Relaxed structures: Pm-3m NbRh3(110) on I41/a CaZnF4(101)

3 cells of NbRh3(110) on 2 of CaZnF4(101), with [1-10] along [010]; the film is strained by +4.6% and −4.0% in the plane and −0.5% along its normal. The learned potential PET-MAD placed the film on the substrate, for up to three pairs of terminations. DFT then relaxed up to 6 Å on each side of the interface, with the rest of the substrate held and the rest of the film rigid, and the same atoms of each slab alone.

The interface (16 Ca, 64 F, 15 Nb, 45 Rh and 16 Zn atoms), relaxed in r2SCAN+rVV10:
156
Lattice="5.2394 0 0 0 12.1127 0 0 0 46.08" pbc="T T F"
F 0.774 0.296 7.085
F 3.394 6.352 7.085
Zn 5.035 1.697 7.883
F 3.686 3.233 7.934
Zn 2.415 7.754 7.883
F 1.067 9.29 7.934
F 0.918 3.272 8.151
F 3.538 9.328 8.151
Ca 4.73 5.13 8.484
Ca 2.11 11.187 8.484
F 3.447 0.829 8.613
F 0.827 6.885 8.613
F 0.854 0.863 9.643
F 3.474 6.92 9.643
Ca 2.382 2.659 9.735
Ca 5.002 8.715 9.735
F 1.125 4.817 10.307
F 3.744 10.873 10.307
F 3.79 4.351 10.533
F 1.17 10.407 10.533
Zn 4.965 0.068 11.066
Zn 2.345 6.124 11.066
F 3.779 1.614 11.273
F 1.159 7.67 11.273
F 1.252 2.659 11.732
F 3.871 8.715 11.732
Zn 5.146 4.036 11.979
Zn 2.527 10.092 11.979
F 0.955 0.074 12.558
F 3.575 6.13 12.558
F 0.955 5.469 12.875
F 3.575 11.525 12.875
Ca 2.62 1.524 13.272
Ca 0 7.58 13.272
F 3.891 3.498 13.384
F 1.271 9.555 13.384
F 1.348 3.144 14.342
F 3.968 9.2 14.342
Ca 2.62 5.118 14.453
Ca 0 11.175 14.453
F 4.285 1.173 14.851
F 1.665 7.23 14.851
F 1.665 0.512 15.168
F 4.285 6.569 15.168
Zn 0 2.657 15.634
Zn 2.62 8.713 15.634
F 3.891 3.97 16.063
F 1.271 10.026 16.063
F 1.348 4.938 16.386
F 3.968 10.995 16.386
Zn 2.62 0.195 16.815
Zn 0 6.252 16.815
F 0.955 2.34 17.282
F 3.575 8.396 17.282
F 3.575 1.679 17.599
F 0.955 7.735 17.599
Ca 2.62 3.79 17.996
Ca 0 9.846 17.996
F 3.891 5.764 18.108
F 1.271 11.821 18.108
F 1.348 5.41 19.065
F 3.968 11.467 19.065
Ca 0 1.328 19.177
Ca 2.62 7.385 19.177
F 4.285 3.44 19.574
F 1.665 9.496 19.574
F 1.665 2.779 19.892
F 4.285 8.835 19.892
Zn 5.134 5.011 20.224
Zn 2.711 10.907 20.431
F 3.77 6.236 20.73
F 1.306 0.041 20.86
F 1.261 7.308 21.131
F 4.052 1.112 21.152
Zn 2.632 2.335 21.521
Zn 5.192 8.674 21.575
F 0.803 4.751 21.876
F 3.722 10.602 22.078
F 3.445 3.981 22.161
Ca 2.495 6.097 22.616
F 1.042 9.86 22.618
F 1.188 1.928 22.708
F 3.762 8.027 22.665
Ca 0.092 12.062 22.926
Ca 5.152 3.512 23.53
F 3.744 1.618 23.805
Ca 2.767 9.514 24.147
F 1.785 4.662 24.24
F 1.909 11.769 24.322
F 1.913 7.36 24.39
F 4.515 11.074 24.977
F 4.369 4.717 25.209
F 4.503 8.208 25.162
F 0.331 2.447 25.424
Zn 2.705 1.269 25.504
Zn 2 5.667 25.871
Nb 4.698 3.58 26.957
Nb 4.646 7.702 27.043
Nb 4.669 11.448 26.997
Rh 1.987 11.539 27.127
Rh 2.09 3.49 27.157
Rh 2.008 7.702 27.21
Rh 3.444 1.44 28.039
Rh 0.703 5.551 28.18
Rh 3.357 5.616 28.227
Rh 0.778 1.484 28.345
Rh 0.702 9.619 28.319
Rh 3.359 9.626 28.279
Rh 4.66 3.531 29.582
Nb 2.05 3.535 29.669
Nb 2.032 7.544 29.713
Rh 4.65 7.566 29.697
Rh 4.653 11.632 29.695
Nb 2.045 11.651 29.678
Rh 0.718 1.538 31.031
Rh 3.345 1.539 30.993
Rh 0.723 5.536 31.005
Rh 3.35 5.549 31.022
Rh 0.719 9.599 31.042
Rh 3.342 9.598 31.035
Rh 2.033 3.541 32.379
Nb 4.652 3.54 32.379
Rh 2.033 7.579 32.379
Nb 4.652 7.578 32.379
Rh 2.033 11.617 32.379
Nb 4.652 11.616 32.379
Rh 0.723 1.522 33.736
Rh 3.343 1.522 33.735
Rh 0.723 5.56 33.736
Rh 3.343 5.559 33.735
Rh 0.723 9.597 33.736
Rh 3.343 9.597 33.735
Nb 2.031 3.543 35.099
Rh 4.652 3.542 35.072
Nb 2.031 7.58 35.099
Rh 4.652 7.58 35.072
Nb 2.031 11.618 35.099
Rh 4.652 11.617 35.072
Rh 0.72 1.523 36.411
Rh 3.349 1.522 36.412
Rh 0.72 5.56 36.411
Rh 3.349 5.559 36.412
Rh 0.72 9.598 36.411
Rh 3.349 9.597 36.412
Rh 2.033 3.54 37.729
Rh 2.033 7.578 37.729
Rh 2.033 11.616 37.729
Nb 4.651 3.544 37.833
Nb 4.651 7.582 37.833
Nb 4.651 11.619 37.833
Rh 0.709 1.52 38.998
Rh 3.367 1.524 38.998
Rh 0.709 5.557 38.998
Rh 3.367 5.561 38.998
Rh 0.709 9.595 38.998
Rh 3.367 9.599 38.998

The strained slab of Pm-3m NbRh3(110) alone (15 Nb and 45 Rh atoms), relaxed in r2SCAN+rVV10:
60
Lattice="5.2394 0 0 0 12.1127 0 0 0 25.6" pbc="T T F"
Rh 2.024 3.551 6.839
Rh 2.024 7.588 6.839
Rh 2.024 11.626 6.839
Nb 4.644 3.552 6.924
Nb 4.644 7.59 6.924
Nb 4.644 11.627 6.924
Rh 0.711 1.532 7.972
Rh 3.338 1.533 7.971
Rh 0.711 5.569 7.972
Rh 3.338 5.57 7.971
Rh 0.711 9.607 7.972
Rh 3.338 9.608 7.971
Nb 2.024 3.552 9.417
Rh 4.644 3.551 9.407
Nb 2.024 7.59 9.417
Rh 4.644 7.589 9.407
Nb 2.024 11.627 9.417
Rh 4.644 11.626 9.407
Rh 0.713 1.533 10.781
Rh 3.336 1.532 10.781
Rh 0.713 5.571 10.781
Rh 3.336 5.57 10.781
Rh 0.713 9.608 10.781
Rh 3.336 9.607 10.781
Rh 2.025 3.552 12.136
Nb 4.644 3.551 12.136
Rh 2.025 7.59 12.136
Nb 4.644 7.589 12.136
Rh 2.025 11.627 12.136
Nb 4.644 11.626 12.136
Rh 0.715 1.533 13.494
Rh 3.335 1.532 13.493
Rh 0.715 5.571 13.494
Rh 3.335 5.57 13.493
Rh 0.715 9.608 13.494
Rh 3.335 9.608 13.493
Rh 4.644 3.553 14.83
Rh 4.644 7.591 14.83
Rh 4.644 11.628 14.83
Nb 2.023 3.554 14.857
Nb 2.023 7.591 14.857
Nb 2.023 11.629 14.857
Rh 0.712 1.534 16.169
Rh 3.341 1.532 16.17
Rh 0.712 5.571 16.169
Rh 3.341 5.57 16.17
Rh 0.712 9.609 16.169
Rh 3.341 9.608 16.17
Rh 2.025 3.551 17.487
Rh 2.025 7.589 17.487
Rh 2.025 11.627 17.487
Nb 4.643 3.555 17.591
Nb 4.643 7.592 17.591
Nb 4.643 11.63 17.591
Rh 0.701 1.53 18.756
Rh 3.358 1.535 18.756
Rh 0.701 5.568 18.756
Rh 3.358 5.572 18.756
Rh 0.701 9.605 18.756
Rh 3.358 9.61 18.756

The interface (16 Ca, 64 F, 15 Nb, 45 Rh and 16 Zn atoms), relaxed in r2SCAN+rVV10:
156
Lattice="5.2394 0 0 0 12.1127 0 0 0 46.08" pbc="T T F"
F 0.774 0.296 6.831
F 3.394 6.352 6.831
Zn 5.035 1.697 7.628
Zn 2.415 7.754 7.628
F 3.686 3.233 7.679
F 1.067 9.29 7.679
F 0.918 3.272 7.896
F 3.538 9.328 7.896
Ca 4.73 5.13 8.229
Ca 2.11 11.187 8.229
F 3.447 0.829 8.358
F 0.827 6.885 8.358
F 0.854 0.863 9.389
F 3.474 6.92 9.389
Ca 2.382 2.659 9.48
Ca 5.002 8.715 9.48
F 1.125 4.817 10.053
F 3.744 10.873 10.053
F 3.79 4.351 10.278
F 1.17 10.407 10.278
Zn 4.965 0.068 10.812
Zn 2.345 6.124 10.812
F 3.779 1.614 11.019
F 1.159 7.67 11.019
F 1.252 2.659 11.477
F 3.871 8.715 11.477
Zn 5.146 4.036 11.724
Zn 2.527 10.092 11.724
F 0.955 0.074 12.303
F 3.575 6.13 12.303
F 0.955 5.469 12.621
F 3.575 11.525 12.621
Ca 2.62 1.524 13.018
Ca 0 7.58 13.018
F 3.891 3.498 13.129
F 1.271 9.555 13.129
F 1.348 3.144 14.087
F 3.968 9.2 14.087
Ca 2.62 5.118 14.199
Ca 0 11.175 14.199
F 4.285 1.173 14.596
F 1.665 7.23 14.596
F 1.665 0.512 14.913
F 4.285 6.569 14.913
Zn 0 2.657 15.38
Zn 2.62 8.713 15.38
F 3.891 3.97 15.809
F 1.271 10.026 15.809
F 1.348 4.938 16.131
F 3.968 10.995 16.131
Zn 2.62 0.195 16.561
Zn 0 6.252 16.561
F 0.955 2.34 17.027
F 3.575 8.396 17.027
F 3.575 1.679 17.345
F 0.955 7.735 17.345
Ca 2.62 3.79 17.742
Ca 0 9.846 17.742
F 3.891 5.764 17.853
F 1.271 11.821 17.853
F 1.348 5.41 18.811
F 3.968 11.467 18.811
Ca 0 1.328 18.923
Ca 2.62 7.385 18.923
F 4.285 3.44 19.32
F 1.665 9.496 19.32
F 1.665 2.779 19.637
F 4.285 8.835 19.637
Zn 0.023 4.888 20.121
Zn 2.629 10.985 20.092
F 1.223 0.105 20.528
F 3.922 6.21 20.499
F 3.951 1.184 20.886
F 1.418 7.234 20.95
Zn 0.055 8.539 21.234
Zn 2.619 2.529 21.298
F 1.084 4.604 21.708
F 3.598 10.744 21.746
F 3.74 3.948 21.95
F 0.962 9.95 22.184
F 3.829 8.073 22.358
Ca 0.023 0.059 22.485
F 1.188 2.006 22.47
Ca 2.743 6.032 22.503
Ca 0.023 3.605 23.58
Ca 2.781 9.625 23.573
F 3.865 1.67 23.7
F 4.571 5.778 23.945
F 1.808 7.563 23.979
F 2.105 4.427 24.126
F 1.712 11.683 24.108
F 4.303 11.249 24.39
F 4.352 8.723 24.942
Zn 3.08 0.57 25.188
F 0.826 2.073 25.21
Zn 4.761 6.95 25.576
Rh 2.371 3.695 26.075
Rh 2.058 7.318 26.065
Rh 0.497 11.397 26.158
Nb 1.068 1.685 27.218
Nb 1.125 9.371 27.344
Rh 3.739 1.54 27.38
Nb 1.083 5.4 27.398
Rh 3.757 5.452 27.39
Rh 3.749 9.507 27.374
Rh 2.292 11.588 28.335
Rh 5.038 3.435 28.686
Rh 2.431 3.462 28.702
Rh 2.457 7.46 28.673
Rh 5.067 7.485 28.659
Rh 4.939 11.578 28.691
Nb 3.733 9.533 29.935
Rh 1.112 1.438 29.998
Nb 3.716 1.399 30.017
Rh 1.113 5.476 30.036
Nb 3.749 5.51 30.025
Rh 1.129 9.539 29.986
Rh 2.425 11.536 31.312
Rh 5.053 3.447 31.376
Rh 2.427 3.463 31.388
Rh 2.433 7.501 31.378
Rh 5.056 7.522 31.361
Rh 5.053 11.534 31.359
Nb 1.127 1.441 32.714
Rh 3.746 1.442 32.714
Nb 1.127 5.479 32.714
Rh 3.746 5.48 32.714
Nb 1.127 9.516 32.714
Rh 3.746 9.517 32.714
Rh 2.44 3.458 34.051
Rh 5.061 3.459 34.05
Rh 2.44 7.496 34.051
Rh 5.061 7.497 34.05
Rh 2.44 11.534 34.051
Rh 5.061 11.534 34.05
Rh 1.125 1.441 35.394
Nb 3.747 1.442 35.45
Rh 1.125 5.479 35.394
Nb 3.747 5.479 35.45
Rh 1.125 9.516 35.394
Nb 3.747 9.517 35.45
Rh 2.433 3.457 36.725
Rh 2.433 7.495 36.725
Rh 2.433 11.532 36.725
Rh 5.038 3.458 36.784
Rh 5.038 7.495 36.784
Rh 5.038 11.533 36.784
Nb 1.047 1.443 38.04
Nb 1.047 5.481 38.04
Nb 1.047 9.519 38.04
Rh 3.697 1.438 38.06
Rh 3.697 5.476 38.06
Rh 3.697 9.514 38.06
Rh 1.926 3.466 39.262
Rh 1.926 7.504 39.262
Rh 1.926 11.541 39.262

The strained slab of Pm-3m NbRh3(110) alone (15 Nb and 45 Rh atoms), relaxed in r2SCAN+rVV10:
60
Lattice="5.2394 0 0 0 12.1127 0 0 0 26.88" pbc="T T F"
Rh 2.264 11.534 6.833
Rh 1.732 3.326 6.92
Rh 1.615 7.588 6.935
Nb 1.051 1.257 8.08
Rh 3.716 1.446 8.119
Rh 3.701 5.465 8.064
Rh 3.71 9.485 8.112
Nb 1.054 9.693 8.085
Nb 1.107 5.446 8.164
Rh 5.084 3.435 9.314
Rh 5.082 7.496 9.312
Rh 2.457 3.446 9.432
Rh 2.452 7.48 9.424
Rh 2.433 11.526 9.438
Rh 5.014 11.521 9.417
Nb 3.742 1.466 10.738
Nb 3.75 5.469 10.662
Nb 3.742 9.46 10.728
Rh 1.113 1.427 10.754
Rh 1.124 5.465 10.775
Rh 1.114 9.503 10.753
Rh 2.433 3.446 12.109
Rh 5.052 3.449 12.09
Rh 2.433 7.484 12.105
Rh 5.052 7.482 12.088
Rh 2.436 11.521 12.115
Rh 5.056 11.521 12.118
Nb 1.121 1.427 13.452
Rh 3.74 1.428 13.452
Nb 1.121 5.465 13.452
Rh 3.74 5.466 13.452
Nb 1.121 9.502 13.452
Rh 3.74 9.503 13.452
Rh 2.434 3.445 14.789
Rh 5.055 3.445 14.789
Rh 2.434 7.482 14.789
Rh 5.055 7.483 14.789
Rh 2.434 11.52 14.789
Rh 5.055 11.52 14.789
Rh 1.119 1.427 16.133
Rh 1.119 5.465 16.133
Rh 1.119 9.502 16.133
Nb 3.741 1.428 16.188
Nb 3.741 5.465 16.188
Nb 3.741 9.503 16.188
Rh 2.428 3.443 17.464
Rh 5.032 3.444 17.523
Rh 2.428 7.481 17.464
Rh 5.032 7.481 17.523
Rh 2.428 11.518 17.464
Rh 5.032 11.519 17.523
Nb 1.041 1.429 18.779
Rh 3.691 1.424 18.798
Nb 1.041 5.467 18.779
Rh 3.691 5.462 18.798
Nb 1.041 9.505 18.779
Rh 3.691 9.499 18.798
Rh 1.92 3.452 20
Rh 1.92 7.49 20
Rh 1.92 11.527 20

The interface (16 Ca, 64 F, 15 Nb, 45 Rh and 16 Zn atoms), relaxed in r2SCAN+rVV10:
156
Lattice="5.2394 0 0 0 12.1127 0 0 0 44.8" pbc="T T F"
F 0.774 0.296 6.563
F 3.394 6.352 6.563
Zn 5.035 1.697 7.361
F 3.686 3.233 7.411
Zn 2.415 7.754 7.361
F 1.067 9.29 7.411
F 0.918 3.272 7.629
F 3.538 9.328 7.629
Ca 4.73 5.13 7.962
Ca 2.11 11.187 7.962
F 3.447 0.829 8.091
F 0.827 6.885 8.091
F 0.854 0.863 9.121
F 3.474 6.92 9.121
Ca 2.382 2.659 9.213
Ca 5.002 8.715 9.213
F 1.125 4.817 9.785
F 3.744 10.873 9.785
F 3.79 4.351 10.01
F 1.17 10.407 10.01
Zn 4.965 0.068 10.544
Zn 2.345 6.124 10.544
F 3.779 1.614 10.751
F 1.159 7.67 10.751
F 1.252 2.659 11.21
F 3.871 8.715 11.21
Zn 5.146 4.036 11.457
Zn 2.527 10.092 11.457
F 0.955 0.074 12.036
F 3.575 6.13 12.036
F 0.955 5.469 12.353
F 3.575 11.525 12.353
Ca 2.62 1.524 12.75
Ca 0 7.58 12.75
F 3.891 3.498 12.862
F 1.271 9.555 12.862
F 1.348 3.144 13.819
F 3.968 9.2 13.819
Ca 2.62 5.118 13.931
Ca 0 11.175 13.931
F 4.285 1.173 14.328
F 1.665 7.23 14.328
F 1.665 0.512 14.646
F 4.285 6.569 14.646
Zn 0 2.657 15.112
Zn 2.62 8.713 15.112
F 3.891 3.97 15.541
F 1.271 10.026 15.541
F 1.348 4.938 15.864
F 3.968 10.995 15.864
Zn 2.62 0.195 16.293
Zn 0 6.252 16.293
F 0.955 2.34 16.76
F 3.575 8.396 16.76
F 3.575 1.679 17.077
F 0.955 7.735 17.077
Ca 2.62 3.79 17.474
Ca 0 9.846 17.474
F 3.891 5.764 17.586
F 1.271 11.821 17.586
F 1.348 5.41 18.543
F 3.968 11.467 18.543
Ca 0 1.328 18.655
Ca 2.62 7.385 18.655
F 4.285 3.44 19.052
F 1.665 9.496 19.052
F 1.665 2.779 19.369
F 4.285 8.835 19.369
Zn 5.214 4.952 19.805
Zn 2.651 10.95 19.855
F 3.822 6.19 20.222
F 1.283 0.118 20.302
F 4.069 1.199 20.66
F 1.243 7.2 20.665
Zn 2.64 2.436 20.982
Zn 5.187 8.565 21.043
F 1.05 4.579 21.361
F 3.598 10.781 21.525
F 3.596 3.949 21.695
F 3.543 8.162 21.928
F 0.943 9.922 21.964
Ca 2.646 6.09 22.201
F 1.298 1.943 22.28
Ca 0.069 12.111 22.347
Ca 0.05 3.569 23.104
F 3.872 1.783 23.346
F 4.576 5.731 23.37
Ca 2.744 9.704 23.413
F 1.752 7.556 23.914
F 1.789 4.795 23.984
F 1.685 11.702 24.005
F 4.299 11.225 24.172
F 4.374 8.475 24.328
Zn 0.441 6.258 24.852
Zn 3.094 1.757 25.085
F 0.695 2.31 25.071
Rh 1.804 4.097 26.234
Rh 1.76 11.845 26.17
Rh 4.422 11.85 26.202
Rh 4.43 4.09 26.271
Rh 1.799 7.987 26.27
Rh 4.388 8.015 26.302
Nb 0.5 1.809 27.229
Nb 0.484 9.896 27.491
Rh 3.132 1.952 27.56
Rh 3.102 5.943 27.576
Nb 0.475 6.059 27.596
Rh 3.103 10.01 27.638
Rh 1.792 12.06 28.827
Rh 4.433 12.065 28.838
Rh 1.793 3.921 28.857
Rh 4.431 3.92 28.891
Rh 1.803 7.979 28.895
Rh 4.418 7.979 28.925
Rh 0.495 1.93 30.205
Nb 3.109 1.911 30.227
Nb 3.112 5.92 30.206
Rh 0.489 10.024 30.223
Nb 3.108 10.041 30.232
Rh 0.493 5.963 30.26
Rh 1.804 3.948 31.575
Rh 4.423 3.948 31.576
Rh 1.804 7.985 31.575
Rh 4.423 7.986 31.576
Rh 1.804 12.023 31.575
Rh 4.423 12.023 31.576
Nb 0.493 1.929 32.933
Rh 3.113 1.93 32.933
Nb 0.493 5.966 32.933
Rh 3.113 5.968 32.933
Nb 0.493 10.004 32.933
Rh 3.113 10.005 32.933
Rh 1.803 3.947 34.286
Rh 4.423 3.946 34.284
Rh 1.803 7.985 34.286
Rh 4.423 7.983 34.284
Rh 1.803 12.022 34.286
Rh 4.423 12.021 34.284
Rh 0.493 1.929 35.644
Nb 3.112 1.929 35.642
Rh 0.493 5.967 35.644
Nb 3.112 5.967 35.642
Rh 0.493 10.005 35.644
Nb 3.112 10.004 35.642
Rh 1.798 3.944 37.07
Rh 4.428 3.947 37.072
Rh 1.798 7.981 37.07
Rh 4.428 7.985 37.072
Rh 1.798 12.019 37.07
Rh 4.428 12.022 37.072
Nb 0.494 1.929 38.15
Rh 3.111 1.927 38.224
Nb 0.494 5.966 38.15
Rh 3.111 5.964 38.224
Nb 0.494 10.004 38.15
Rh 3.111 10.002 38.224

The strained slab of Pm-3m NbRh3(110) alone (15 Nb and 45 Rh atoms), relaxed in r2SCAN+rVV10:
60
Lattice="5.2394 0 0 0 12.1127 0 0 0 25.6" pbc="T T F"
Rh 1.752 3.95 6.814
Rh 4.401 3.952 6.814
Rh 1.752 7.987 6.814
Rh 4.401 7.989 6.814
Rh 1.752 12.025 6.814
Rh 4.401 12.027 6.814
Nb 0.456 1.932 7.997
Nb 0.456 5.97 7.997
Nb 0.456 10.008 7.997
Rh 3.077 1.932 8.124
Rh 3.077 5.969 8.124
Rh 3.077 10.007 8.124
Rh 1.763 3.951 9.418
Rh 4.39 3.951 9.418
Rh 1.763 7.989 9.418
Rh 4.39 7.989 9.418
Rh 1.763 12.026 9.418
Rh 4.39 12.026 9.418
Rh 0.457 1.932 10.757
Nb 3.076 1.933 10.758
Rh 0.457 5.97 10.757
Nb 3.076 5.97 10.758
Rh 0.457 10.008 10.757
Nb 3.076 10.007 10.758
Rh 1.767 3.951 12.106
Rh 4.386 3.951 12.107
Rh 1.767 7.989 12.106
Rh 4.386 7.989 12.107
Rh 1.767 12.026 12.106
Rh 4.386 12.027 12.107
Nb 0.457 1.932 13.464
Rh 3.077 1.933 13.464
Nb 0.457 5.97 13.464
Rh 3.077 5.971 13.464
Nb 0.457 10.007 13.464
Rh 3.077 10.008 13.464
Rh 4.387 3.949 14.816
Rh 1.766 3.95 14.817
Rh 1.766 7.988 14.817
Rh 4.387 7.986 14.816
Rh 1.766 12.025 14.817
Rh 4.387 12.024 14.816
Rh 0.456 1.933 16.176
Nb 3.075 1.932 16.174
Rh 0.456 5.97 16.176
Nb 3.075 5.97 16.174
Rh 0.456 10.008 16.176
Nb 3.075 10.007 16.174
Rh 1.761 3.947 17.601
Rh 4.391 3.95 17.603
Rh 1.761 7.984 17.601
Rh 4.391 7.988 17.603
Rh 1.761 12.022 17.601
Rh 4.391 12.025 17.603
Nb 0.457 1.932 18.682
Nb 0.457 5.969 18.682
Nb 0.457 10.007 18.682
Rh 3.074 1.93 18.755
Rh 3.074 5.968 18.755
Rh 3.074 10.005 18.755
